Relaxed structures from a DFT study of SiCl4 adsorbed on hydroxylated β-Ga2O3(010), with 5.8 terminal OH and 5.8 bridging OH per nm²

They can include metastable forms and reference structures, such as a clean host or a free molecule. Learned potentials proposed many of the starting structures, and made any amorphous part.

A slab (Cl4Ga48H32O88Si), relaxed in r2SCAN+rVV10 with the first 64 atoms held:
173
Lattice="11.595 0 0 -2.9132 11.8541 0 0 0 33" pbc="T T F"
H 0.086 2.013 5
H 5.877 2.017 5.003
H 3.481 5.823 5.08
H 9.279 5.826 5.08
H 0.776 6.104 5.14
H 6.575 6.106 5.142
H 3.143 9.469 5.338
H 8.938 9.467 5.337
O 2.661 6.245 5.365
O 8.458 6.245 5.366
O -0.102 5.953 5.536
O 5.697 5.956 5.538
O 2.764 10.25 5.752
O 8.56 10.249 5.751
O -0.211 1.915 5.909
O 5.583 1.913 5.912
H -0.789 7.461 6.334
H 5.008 7.463 6.335
H 4.661 0.448 6.402
H 10.461 0.448 6.402
H -1.98 11.414 6.382
H 3.818 11.414 6.382
H 4.384 3.201 6.571
H 10.173 3.206 6.567
Ga 0.117 4.928 7.009
Ga 5.914 4.929 7.009
Ga 2.827 6.977 6.999
Ga 8.624 6.977 7
O 1.466 0.061 7.066
O 7.263 0.061 7.067
O -1.32 7.886 7.054
O 4.476 7.888 7.054
O 1.3 11.826 7.138
O 7.098 11.827 7.137
O 1.547 3.789 7.156
O 7.344 3.789 7.156
O 4.306 3.982 7.152
O 10.102 3.982 7.155
O 1.374 8.075 7.207
O 7.172 8.075 7.207
Ga 1.709 9.922 7.244
Ga 7.506 9.922 7.244
Ga 1.116 1.959 7.26
Ga 6.912 1.959 7.261
Ga 2.921 4.041 8.534
Ga 8.717 4.042 8.535
Ga 4.236 1.048 8.644
Ga 10.034 1.049 8.644
O 2.686 2.036 8.598
O 8.483 2.036 8.598
O 0.06 5.902 8.586
O 5.857 5.903 8.587
O 2.857 5.961 8.554
O 8.654 5.961 8.554
Ga -0.029 7.827 8.558
Ga 5.768 7.827 8.558
O 0.17 9.835 8.603
O 5.967 9.835 8.604
Ga -1.381 10.825 8.586
Ga 4.416 10.825 8.587
O 2.834 9.941 8.747
O 8.632 9.941 8.747
O 0.025 1.931 8.768
O 5.823 1.93 8.769
O 4.499 7.874 10.046
O 1.549 3.87 10.119
O 7.348 3.859 10.133
O 4.148 4.007 10.065
O 9.96 3.992 10.054
Ga 5.767 4.847 10.081
Ga -0.023 4.861 10.103
Ga 2.892 6.991 10.09
Ga 8.695 7.004 10.069
O -1.284 7.858 10.056
O 1.325 7.993 10.126
O 7.121 8.004 10.139
O -1.406 11.822 10.141
O 4.279 0.043 10.177
O 10.061 0.038 10.188
Ga 1.331 1.885 10.2
Ga 7.131 1.886 10.211
Ga 1.544 9.98 10.196
Ga 7.341 9.979 10.204
O 4.405 11.826 10.151
O 2.777 2.087 11.605
Ga 2.965 4.08 11.581
Ga 8.817 4.05 11.568
O 0.055 5.873 11.644
O 5.851 5.913 11.59
O 2.817 5.994 11.639
O 8.61 5.95 11.584
Ga -0.099 7.785 11.582
Ga 5.644 7.811 11.568
O 0.095 9.775 11.603
Ga 4.347 1.09 11.697
Ga 10.15 1.06 11.723
O 0.142 1.963 11.701
O 5.964 1.958 11.724
O 8.586 2.09 11.66
O 5.882 9.77 11.658
O 2.731 9.903 11.7
O 8.506 9.912 11.719
Ga -1.471 10.781 11.668
Ga 4.319 10.804 11.687
O 4.236 4.091 13.053
O 10.085 4.077 13.102
Ga 5.833 4.938 13.135
Ga 8.634 6.92 13.132
O -1.364 7.767 13.054
O 4.379 7.789 13.106
O 4.318 0.015 13.172
O 10.077 0.016 13.249
Ga 1.423 1.908 13.164
Ga 7.193 1.904 13.229
O 1.621 3.905 13.15
O 7.387 3.94 13.195
Ga 0.098 4.943 13.248
Ga 2.773 6.92 13.244
O 7.079 7.918 13.192
O 1.254 7.963 13.154
Ga 1.451 9.959 13.169
Ga 7.276 9.953 13.225
O 4.401 11.843 13.217
O -1.443 11.851 13.155
O 2.86 2.06 14.467
O 8.603 2.154 14.55
Ga 8.883 3.997 14.512
Ga 5.59 7.859 14.51
O 0.006 9.81 14.466
O 0.077 1.952 14.601
Ga 3.161 3.918 14.593
Ga -0.284 7.95 14.592
O 5.868 9.703 14.554
O 2.787 9.945 14.623
O 8.604 9.919 14.64
O 5.866 1.909 14.653
O 8.641 5.87 14.696
O 5.828 5.987 14.695
Ga -1.415 10.911 14.74
Ga 4.264 0.95 14.761
Ga 10.05 1.036 14.786
O 2.689 5.878 14.833
O 0.188 5.984 14.835
Ga 4.428 10.825 14.752
H 5.73 2.713 15.201
H 8.753 9.116 15.189
H 9.132 6.462 15.348
H 0.613 1.707 15.38
H 5.342 5.395 15.351
H 2.261 10.265 15.389
O 4.651 3.99 15.784
O -1.772 7.864 15.785
Si 1.438 5.934 16.059
O 1.523 11.794 16.249
O 1.485 0.051 16.251
Cl 1.504 3.771 16.379
O 9.574 3.874 16.368
O 4.927 7.97 16.375
Cl 1.383 8.096 16.365
O 10.144 0.596 16.525
O 4.579 11.329 16.479
H 9.765 2.978 16.697
H 4.368 4.13 16.697
H -1.487 7.718 16.696
H 4.772 8.864 16.72
H 0.664 11.703 16.689
H -2.278 11.801 16.707
H 9.299 0.197 16.799
H 10.203 4.525 16.794
H 4.286 7.329 16.802
H 3.766 11.752 16.789
Cl -0.2 5.854 17.709
Cl 3.083 6.018 17.708

A slab (Cl4Ga48H32O88Si), relaxed in r2SCAN+rVV10 with the first 64 atoms held:
173
Lattice="11.595 0 0 -2.9132 11.8541 0 0 0 33" pbc="T T F"
H 0.086 2.013 5
H 5.877 2.017 5.003
H 3.481 5.823 5.08
H 9.279 5.826 5.08
H 0.776 6.104 5.14
H 6.575 6.106 5.142
H 3.143 9.469 5.338
H 8.938 9.467 5.337
O 2.661 6.245 5.365
O 8.458 6.245 5.366
O -0.102 5.953 5.536
O 5.697 5.956 5.538
O 2.764 10.25 5.752
O 8.56 10.249 5.751
O -0.211 1.915 5.909
O 5.583 1.913 5.912
H -0.789 7.461 6.334
H 5.008 7.463 6.335
H 4.661 0.448 6.402
H 10.461 0.448 6.402
H -1.98 11.414 6.382
H 3.818 11.414 6.382
H 4.384 3.201 6.571
H 10.173 3.206 6.567
Ga 0.117 4.928 7.009
Ga 5.914 4.929 7.009
Ga 2.827 6.977 6.999
Ga 8.624 6.977 7
O 1.466 0.061 7.066
O 7.263 0.061 7.067
O -1.32 7.886 7.054
O 4.476 7.888 7.054
O 1.3 11.826 7.138
O 7.098 11.827 7.137
O 1.547 3.789 7.156
O 7.344 3.789 7.156
O 4.306 3.982 7.152
O 10.102 3.982 7.155
O 1.374 8.075 7.207
O 7.172 8.075 7.207
Ga 1.709 9.922 7.244
Ga 7.506 9.922 7.244
Ga 1.116 1.959 7.26
Ga 6.912 1.959 7.261
Ga 2.921 4.041 8.534
Ga 8.717 4.042 8.535
Ga 4.236 1.048 8.644
Ga 10.034 1.049 8.644
O 2.686 2.036 8.598
O 8.483 2.036 8.598
O 0.06 5.902 8.586
O 5.857 5.903 8.587
O 2.857 5.961 8.554
O 8.654 5.961 8.554
Ga -0.029 7.827 8.558
Ga 5.768 7.827 8.558
O 0.17 9.835 8.603
O 5.967 9.835 8.604
Ga -1.381 10.825 8.586
Ga 4.416 10.825 8.587
O 2.834 9.941 8.747
O 8.632 9.941 8.747
O 0.025 1.931 8.768
O 5.823 1.93 8.769
O 4.15 3.969 10.044
O 9.946 3.97 10.045
O -1.293 7.898 10.033
O 4.505 7.886 10.036
O 1.535 3.844 10.133
O 7.338 3.827 10.131
Ga -0.042 4.836 10.069
Ga 5.765 4.825 10.058
Ga 2.902 7.005 10.071
Ga 8.694 7.021 10.054
O 1.336 8.025 10.136
O 7.125 8.025 10.135
O 4.268 0.057 10.194
O 10.072 0.055 10.204
Ga 7.131 1.85 10.226
Ga 1.323 1.866 10.218
Ga 1.557 10.004 10.204
Ga 7.335 10.002 10.216
O -1.399 11.815 10.152
O 4.397 11.801 10.176
O 5.842 5.897 11.547
Ga -0.114 7.832 11.545
Ga 2.977 4.041 11.553
Ga 8.777 4.033 11.557
O 0.058 5.922 11.554
O 2.813 5.957 11.584
O 8.62 5.96 11.552
Ga 5.673 7.819 11.562
Ga 4.348 1.075 11.736
O 0.164 1.902 11.737
O 8.589 2.033 11.685
O 2.767 2.061 11.66
O 0.091 9.816 11.658
O 5.882 9.807 11.671
O 2.704 9.97 11.732
O 8.487 9.962 11.748
Ga -1.49 10.814 11.703
Ga 10.156 1.021 11.79
O 5.985 1.891 11.764
Ga 4.322 10.84 11.78
O 4.284 3.985 12.992
O 10.098 4.076 12.982
O 4.395 7.81 13.008
O -1.409 7.854 13
O 7.441 3.917 13.115
Ga 0.093 4.942 13.09
Ga 5.877 4.871 13.052
Ga 2.799 6.957 13.13
Ga 8.601 6.958 13.078
O 1.241 7.944 13.142
O 7.051 7.927 13.133
O 1.623 3.93 13.16
Ga 1.465 9.982 13.209
O 4.257 0.062 13.291
Ga 1.371 1.908 13.254
Ga 7.25 1.872 13.271
Ga 7.219 9.934 13.257
O -1.426 11.83 13.257
O 10.085 0.009 13.352
O 4.37 11.795 13.366
Ga 3.186 4.022 14.501
Ga 9.032 4.056 14.496
Ga 5.481 7.786 14.537
Ga -0.288 7.876 14.489
O -0.064 2.001 14.557
O 2.741 2.186 14.628
O 8.602 2.28 14.629
O 5.927 5.906 14.584
O 8.637 5.923 14.644
O 0.087 5.997 14.638
O 5.881 9.597 14.631
O 0.121 9.71 14.623
O 2.825 9.859 14.572
O 5.871 1.973 14.69
O 2.837 5.896 14.672
O 8.617 9.864 14.66
Ga 4.226 1.122 14.784
Ga -1.364 10.778 14.763
Ga 9.918 0.998 14.928
Ga 4.476 10.726 15.009
H -0.054 2.751 15.176
H 5.773 2.788 15.226
H 8.691 9.075 15.226
H 5.454 5.426 15.306
H 9.126 6.421 15.345
H -0.381 5.486 15.351
H 3.398 6.413 15.358
H 2.412 9.713 15.438
O 4.54 4.022 15.823
O 8.468 0.117 15.919
O 10.338 4.159 15.876
O -1.578 7.798 15.875
O 4.416 7.381 15.996
H 7.925 0.83 16.281
O -1.478 11.551 16.403
O 4.156 0.403 16.473
H 4.143 8.144 16.536
H 2.276 0.108 16.65
H 0.193 0.345 16.622
O 10.797 0.689 16.67
H 4.245 4.002 16.74
H 10.056 3.977 16.776
H -1.281 8.02 16.761
H 10.259 0.044 17.148
Cl 3.77 10.133 17.23
Si 4.468 0.969 17.925
Cl 6.319 1.829 18.087
Cl 3.12 2.466 18.383
Cl 1.309 11.418 19.353

A slab (Cl4Ga48H32O88Si), relaxed in r2SCAN+rVV10 with the first 64 atoms held:
173
Lattice="11.595 0 0 -2.9132 11.8541 0 0 0 33" pbc="T T F"
H 0.086 2.013 5
H 5.877 2.017 5.003
H 3.481 5.823 5.08
H 9.279 5.826 5.08
H 0.776 6.104 5.14
H 6.575 6.106 5.142
H 3.143 9.469 5.338
H 8.938 9.467 5.337
O 2.661 6.245 5.365
O 8.458 6.245 5.366
O -0.102 5.953 5.536
O 5.697 5.956 5.538
O 2.764 10.25 5.752
O 8.56 10.249 5.751
O -0.211 1.915 5.909
O 5.583 1.913 5.912
H -0.789 7.461 6.334
H 5.008 7.463 6.335
H 4.661 0.448 6.402
H 10.461 0.448 6.402
H -1.98 11.414 6.382
H 3.818 11.414 6.382
H 4.384 3.201 6.571
H 10.173 3.206 6.567
Ga 0.117 4.928 7.009
Ga 5.914 4.929 7.009
Ga 2.827 6.977 6.999
Ga 8.624 6.977 7
O 1.466 0.061 7.066
O 7.263 0.061 7.067
O -1.32 7.886 7.054
O 4.476 7.888 7.054
O 1.3 11.826 7.138
O 7.098 11.827 7.137
O 1.547 3.789 7.156
O 7.344 3.789 7.156
O 4.306 3.982 7.152
O 10.102 3.982 7.155
O 1.374 8.075 7.207
O 7.172 8.075 7.207
Ga 1.709 9.922 7.244
Ga 7.506 9.922 7.244
Ga 1.116 1.959 7.26
Ga 6.912 1.959 7.261
Ga 2.921 4.041 8.534
Ga 8.717 4.042 8.535
Ga 4.236 1.048 8.644
Ga 10.034 1.049 8.644
O 2.686 2.036 8.598
O 8.483 2.036 8.598
O 0.06 5.902 8.586
O 5.857 5.903 8.587
O 2.857 5.961 8.554
O 8.654 5.961 8.554
Ga -0.029 7.827 8.558
Ga 5.768 7.827 8.558
O 0.17 9.835 8.603
O 5.967 9.835 8.604
Ga -1.381 10.825 8.586
Ga 4.416 10.825 8.587
O 2.834 9.941 8.747
O 8.632 9.941 8.747
O 0.025 1.931 8.768
O 5.823 1.93 8.769
O 4.151 3.978 10.046
O 9.947 3.977 10.048
O -1.293 7.881 10.039
O 4.504 7.879 10.04
O 1.541 3.847 10.133
O 7.339 3.846 10.135
Ga -0.036 4.837 10.067
Ga 5.763 4.838 10.068
Ga 2.897 7.002 10.073
Ga 8.695 7.002 10.073
O 1.331 8.015 10.139
O 7.128 8.014 10.139
O 4.276 0.049 10.189
O 10.073 0.048 10.188
Ga 1.33 1.868 10.22
Ga 7.127 1.868 10.223
Ga 1.551 9.993 10.213
Ga 7.347 9.992 10.212
O -1.401 11.814 10.157
O 4.396 11.814 10.159
Ga 2.984 4.041 11.56
Ga 8.783 4.04 11.564
O 0.048 5.903 11.566
O 5.847 5.9 11.57
O 2.814 5.958 11.592
O 8.612 5.958 11.591
Ga -0.125 7.82 11.563
Ga 5.671 7.817 11.565
O 0.092 9.801 11.646
O 5.888 9.799 11.649
Ga 4.354 1.066 11.732
Ga 10.151 1.063 11.733
O 0.172 1.921 11.743
O 5.971 1.923 11.748
O 2.776 2.06 11.658
O 8.574 2.059 11.663
O 2.709 9.943 11.747
O 8.504 9.939 11.745
Ga -1.478 10.812 11.712
Ga 4.321 10.815 11.716
O 4.291 4.005 13
O 10.089 4.006 13.001
O -1.413 7.847 13.016
O 4.385 7.843 13.021
Ga 0.08 4.895 13.084
Ga 5.88 4.888 13.088
Ga 2.799 6.958 13.136
Ga 8.6 6.956 13.135
O 1.634 3.909 13.17
O 7.437 3.907 13.177
O 1.247 7.948 13.156
O 7.043 7.94 13.162
Ga 1.444 9.959 13.231
Ga 7.24 9.955 13.23
O 4.265 0.032 13.252
O 10.059 0.028 13.252
Ga 1.406 1.892 13.26
Ga 7.209 1.898 13.267
O -1.438 11.824 13.264
O 4.361 11.829 13.269
Ga 3.199 3.993 14.509
Ga 9.015 3.994 14.526
Ga -0.297 7.85 14.527
Ga 5.502 7.844 14.53
O 0.024 1.959 14.647
O 2.78 2.161 14.631
O 8.584 2.165 14.649
O 5.907 5.946 14.612
O 0.117 5.96 14.602
O 0.042 9.694 14.583
O 5.838 9.69 14.582
O 5.823 1.962 14.658
O 2.857 5.891 14.674
O 8.669 5.89 14.674
O 2.737 9.891 14.743
O 8.536 9.881 14.737
Ga 4.209 1.022 14.818
Ga 10.011 1.017 14.819
Ga -1.409 10.793 14.805
Ga 4.39 10.792 14.807
H -0.07 2.764 15.197
H 5.748 2.754 15.224
H -0.328 5.464 15.331
H 5.441 5.461 15.335
H 3.391 6.391 15.359
H 9.204 6.4 15.354
H 2.202 10.31 15.46
H 8.004 10.301 15.456
O 10.388 4.044 15.834
O 4.518 4.046 15.858
O -1.351 7.516 16.021
O 4.459 7.514 16.029
O 1.496 11.836 16.28
O 7.326 11.828 16.278
H -1.744 8.295 16.424
H 4.08 8.296 16.442
O -1.251 11.517 16.444
O 4.573 11.516 16.444
H 0.84 0.082 16.725
H 6.68 0.108 16.731
H 10.105 3.959 16.749
H 0.612 11.674 16.659
H 6.447 11.662 16.666
H 4.231 3.974 16.772
Cl 7.405 4.765 17.404
Cl 5.803 2.05 18.389
Cl 9.105 2.18 18.533
Si 7.397 3.239 18.746
Cl 7.282 4.004 20.611

A slab (Cl4Ga48H32O88Si), relaxed in r2SCAN+rVV10 with the first 64 atoms held:
173
Lattice="11.595 0 0 -2.9132 11.8541 0 0 0 33" pbc="T T F"
H 0.086 2.013 5
H 5.877 2.017 5.003
H 3.481 5.823 5.08
H 9.279 5.826 5.08
H 0.776 6.104 5.14
H 6.575 6.106 5.142
H 3.143 9.469 5.338
H 8.938 9.467 5.337
O 2.661 6.245 5.365
O 8.458 6.245 5.366
O -0.102 5.953 5.536
O 5.697 5.956 5.538
O 2.764 10.25 5.752
O 8.56 10.249 5.751
O -0.211 1.915 5.909
O 5.583 1.913 5.912
H -0.789 7.461 6.334
H 5.008 7.463 6.335
H 4.661 0.448 6.402
H 10.461 0.448 6.402
H -1.98 11.414 6.382
H 3.818 11.414 6.382
H 4.384 3.201 6.571
H 10.173 3.206 6.567
Ga 0.117 4.928 7.009
Ga 5.914 4.929 7.009
Ga 2.827 6.977 6.999
Ga 8.624 6.977 7
O 1.466 0.061 7.066
O 7.263 0.061 7.067
O -1.32 7.886 7.054
O 4.476 7.888 7.054
O 1.3 11.826 7.138
O 7.098 11.827 7.137
O 1.547 3.789 7.156
O 7.344 3.789 7.156
O 4.306 3.982 7.152
O 10.102 3.982 7.155
O 1.374 8.075 7.207
O 7.172 8.075 7.207
Ga 1.709 9.922 7.244
Ga 7.506 9.922 7.244
Ga 1.116 1.959 7.26
Ga 6.912 1.959 7.261
Ga 2.921 4.041 8.534
Ga 8.717 4.042 8.535
Ga 4.236 1.048 8.644
Ga 10.034 1.049 8.644
O 2.686 2.036 8.598
O 8.483 2.036 8.598
O 0.06 5.902 8.586
O 5.857 5.903 8.587
O 2.857 5.961 8.554
O 8.654 5.961 8.554
Ga -0.029 7.827 8.558
Ga 5.768 7.827 8.558
O 0.17 9.835 8.603
O 5.967 9.835 8.604
Ga -1.381 10.825 8.586
Ga 4.416 10.825 8.587
O 2.834 9.941 8.747
O 8.632 9.941 8.747
O 0.025 1.931 8.768
O 5.823 1.93 8.769
O -1.288 7.882 10.04
O 4.51 7.875 10.044
O 1.546 3.851 10.138
O 7.334 3.854 10.131
O 4.141 3.985 10.08
O 9.943 3.985 10.053
Ga -0.031 4.835 10.073
Ga 5.753 4.843 10.073
Ga 2.901 6.996 10.074
Ga 8.701 7.009 10.06
O 1.331 8.002 10.129
O 7.129 8.011 10.141
O 4.284 0.045 10.185
O 10.069 0.053 10.19
Ga 1.332 1.88 10.22
Ga 7.12 1.877 10.218
Ga 1.548 9.985 10.207
Ga 7.346 9.997 10.214
O -1.399 11.819 10.153
O 4.388 11.822 10.151
O 8.567 2.069 11.647
Ga 2.987 4.049 11.627
Ga 8.767 4.057 11.562
O 0.034 5.885 11.585
O 5.826 5.885 11.592
O 2.814 5.968 11.598
O 8.592 5.972 11.579
Ga -0.109 7.803 11.56
Ga 5.683 7.814 11.564
O 0.1 9.793 11.633
O 5.899 9.802 11.639
Ga 4.35 1.056 11.73
Ga 10.154 1.079 11.728
O 0.179 1.929 11.747
O 5.947 1.964 11.748
O 2.782 2.062 11.651
O 2.718 9.903 11.726
O 8.507 9.944 11.744
Ga -1.468 10.801 11.698
Ga 4.319 10.79 11.684
O 10.034 4.034 13.026
O -1.412 7.856 13.001
O 4.408 7.854 13.021
Ga 5.805 4.833 13.092
Ga 0.049 4.87 13.111
Ga 2.81 6.982 13.127
Ga 8.598 6.996 13.095
O 1.238 7.94 13.141
O 4.315 0.006 13.234
Ga 1.459 1.869 13.243
Ga 7.22 1.887 13.222
O 1.607 3.904 13.178
O 7.403 3.913 13.18
O 4.188 4.055 13.167
O 7.048 7.987 13.173
Ga 1.449 9.939 13.217
Ga 7.253 10.004 13.236
O -1.401 11.806 13.244
O 4.379 11.821 13.209
O 10.092 0.068 13.26
O 2.893 2.118 14.546
Ga 8.948 3.984 14.537
Ga -0.32 7.845 14.53
Ga 5.508 7.908 14.52
O 0.093 1.971 14.643
O 8.584 2.135 14.597
O 5.979 5.941 14.625
O 0.068 5.962 14.61
O 0.048 9.677 14.582
O 5.844 9.751 14.589
O 5.924 1.949 14.727
Ga 2.943 4.022 14.712
O 8.532 5.949 14.672
O 2.92 5.98 14.67
O 2.767 9.847 14.715
Ga 4.294 1.009 14.806
Ga 10.061 1.079 14.827
O 8.542 9.934 14.753
Ga -1.381 10.81 14.806
Ga 4.376 10.828 14.768
H 6.948 5.919 14.868
H 9.107 6.459 15.347
H 0.364 2.537 15.395
H -0.297 5.477 15.387
H 3.379 6.48 15.394
H 2.213 10.267 15.422
H 6.492 1.65 15.464
H 8.012 10.367 15.467
H 5.179 5.073 15.575
O 10.124 4.114 15.936
O -1.468 7.523 15.963
O 4.613 4.367 16.051
O 4.585 7.54 16.068
O 1.56 11.73 16.215
O 10.226 0.02 16.281
O 4.404 11.792 16.304
H -1.867 8.305 16.356
O -1.163 11.528 16.437
H 4.269 8.31 16.548
Cl 1.636 3.933 16.568
H 0.678 11.621 16.619
H 0.991 0.18 16.747
H 3.54 11.735 16.739
H 6.447 11.759 16.701
H 9.776 4.11 16.831
Si 5.011 4.211 17.624
Cl 7.029 4.586 17.682
Cl 4.669 2.321 18.216
Cl 4.089 5.517 18.844

A slab (Cl4Ga48H32O88Si), relaxed in r2SCAN+rVV10 with the first 64 atoms held:
173
Lattice="11.595 0 0 -2.9132 11.8541 0 0 0 33" pbc="T T F"
H 0.086 2.013 5
H 5.877 2.017 5.003
H 3.481 5.823 5.08
H 9.279 5.826 5.08
H 0.776 6.104 5.14
H 6.575 6.106 5.142
H 3.143 9.469 5.338
H 8.938 9.467 5.337
O 2.661 6.245 5.365
O 8.458 6.245 5.366
O -0.102 5.953 5.536
O 5.697 5.956 5.538
O 2.764 10.25 5.752
O 8.56 10.249 5.751
O -0.211 1.915 5.909
O 5.583 1.913 5.912
H -0.789 7.461 6.334
H 5.008 7.463 6.335
H 4.661 0.448 6.402
H 10.461 0.448 6.402
H -1.98 11.414 6.382
H 3.818 11.414 6.382
H 4.384 3.201 6.571
H 10.173 3.206 6.567
Ga 0.117 4.928 7.009
Ga 5.914 4.929 7.009
Ga 2.827 6.977 6.999
Ga 8.624 6.977 7
O 1.466 0.061 7.066
O 7.263 0.061 7.067
O -1.32 7.886 7.054
O 4.476 7.888 7.054
O 1.3 11.826 7.138
O 7.098 11.827 7.137
O 1.547 3.789 7.156
O 7.344 3.789 7.156
O 4.306 3.982 7.152
O 10.102 3.982 7.155
O 1.374 8.075 7.207
O 7.172 8.075 7.207
Ga 1.709 9.922 7.244
Ga 7.506 9.922 7.244
Ga 1.116 1.959 7.26
Ga 6.912 1.959 7.261
Ga 2.921 4.041 8.534
Ga 8.717 4.042 8.535
Ga 4.236 1.048 8.644
Ga 10.034 1.049 8.644
O 2.686 2.036 8.598
O 8.483 2.036 8.598
O 0.06 5.902 8.586
O 5.857 5.903 8.587
O 2.857 5.961 8.554
O 8.654 5.961 8.554
Ga -0.029 7.827 8.558
Ga 5.768 7.827 8.558
O 0.17 9.835 8.603
O 5.967 9.835 8.604
Ga -1.381 10.825 8.586
Ga 4.416 10.825 8.587
O 2.834 9.941 8.747
O 8.632 9.941 8.747
O 0.025 1.931 8.768
O 5.823 1.93 8.769
O -1.29 7.887 10.035
O 4.509 7.885 10.037
O 1.543 3.845 10.139
O 7.334 3.849 10.139
O 4.147 3.984 10.07
O 9.944 3.979 10.054
Ga -0.032 4.836 10.08
Ga 5.757 4.849 10.089
Ga 2.903 7.005 10.061
Ga 8.698 7.015 10.055
O 1.331 8.007 10.128
O 7.127 8.021 10.142
O -1.401 11.819 10.149
O 4.272 0.043 10.182
O 10.066 0.057 10.194
Ga 1.331 1.878 10.216
Ga 7.121 1.876 10.22
Ga 1.548 9.987 10.202
Ga 7.338 10.002 10.213
O 4.395 11.821 10.158
O 2.784 2.052 11.648
Ga 2.992 4.044 11.617
Ga 8.774 4.056 11.57
O 0.029 5.886 11.593
O 5.835 5.905 11.601
O 2.81 5.959 11.569
O 8.601 5.968 11.562
Ga -0.113 7.801 11.554
Ga 5.678 7.83 11.561
O 0.101 9.793 11.638
Ga 4.354 1.049 11.722
Ga 10.148 1.069 11.737
O 0.17 1.919 11.748
O 5.963 1.92 11.747
O 8.569 2.066 11.671
O 5.892 9.822 11.66
O 2.716 9.937 11.714
O 8.496 9.962 11.738
Ga -1.471 10.795 11.688
Ga 4.318 10.822 11.717
O 10.049 4.018 13.035
O -1.427 7.872 12.985
O 4.39 7.868 12.999
O 4.201 4.05 13.112
Ga 0.052 4.889 13.137
Ga 5.802 4.904 13.144
Ga 2.813 6.956 13.095
Ga 8.582 6.983 13.079
O 1.237 7.919 13.128
Ga 1.441 1.891 13.222
O 1.596 3.9 13.18
O 7.388 3.933 13.183
O 7.044 7.989 13.164
Ga 1.468 9.914 13.21
O -1.393 11.819 13.223
O 10.106 0.057 13.292
Ga 7.221 1.927 13.251
Ga 7.272 9.983 13.256
O 1.422 11.846 13.251
O 4.385 11.844 13.278
O 2.826 2.094 14.545
Ga 8.937 4.038 14.548
Ga -0.344 7.862 14.5
Ga 5.481 7.891 14.513
O 8.599 2.18 14.627
O 8.572 5.938 14.603
O 2.848 5.957 14.643
O 0.121 9.674 14.599
O 5.902 9.729 14.634
O 2.855 9.806 14.571
Ga 4.298 1.088 14.716
O 0.111 1.912 14.72
O 5.88 2.02 14.658
Ga 3.041 4.004 14.725
O 0.014 5.989 14.651
O 5.856 6.021 14.652
O 8.657 9.956 14.669
Ga 10.049 1.092 14.809
Ga -1.298 10.829 14.772
Ga 4.423 10.795 14.798
H 5.69 2.855 15.159
H 2.921 9.042 15.172
H 5.383 5.493 15.35
H 9.032 6.419 15.331
H 8.7 9.192 15.275
H 0.426 2.518 15.429
H -0.432 5.492 15.388
H 3.243 6.464 15.387
O 4.639 4.046 15.812
O -1.659 7.844 15.856
O 4.209 7.846 15.909
O 9.965 4.37 16.044
O 9.797 0.231 16.386
O 4.471 0.344 16.424
O 3.946 11.435 16.431
O -0.929 11.607 16.365
H 1.625 0.64 16.48
H 10.248 3.66 16.625
Cl 1.595 3.916 16.573
H 0.714 11.711 16.643
H 2.49 11.771 16.558
H 4.407 3.938 16.74
H 7.488 0.186 16.839
H -1.356 7.879 16.767
H 4.499 8.148 16.774
Si 7.346 11.812 17.871
Cl 8.078 9.925 18.103
Cl 0.047 1.322 18.49
Cl 8.666 0.137 19.139
